Relaxed structures from a DFT study of a free-standing (001) film of 2 cation layers cut from α-PbO2-type (Pbcn) TiO2; indexed on a 4.5 × 5.5 × 4.9 Å cell, bare

They can include metastable forms, forms that only their symmetry keeps from distorting, and reference structures, such as a clean host or a free molecule. Many lattices were held, and may come from another functional. Learned potentials proposed many of the starting structures, and made any amorphous part.

A film (8 O and 4 Ti atoms), relaxed in r2SCAN+rVV10:
12
Lattice="4.5346 0 0 0 5.4975 0 0 0 18" pbc="T T F"
O 3.521 2.328 7.02
O 3.262 5.076 7.022
Ti 4.225 0.91 7.871
Ti 2.558 3.658 7.87
O 1.308 1.963 8.447
O 0.941 4.712 8.446
O 3.576 0.757 9.553
O 3.209 3.506 9.552
Ti 1.959 1.811 10.13
Ti 0.291 4.559 10.129
O 1.254 0.393 10.978
O 0.996 3.142 10.98
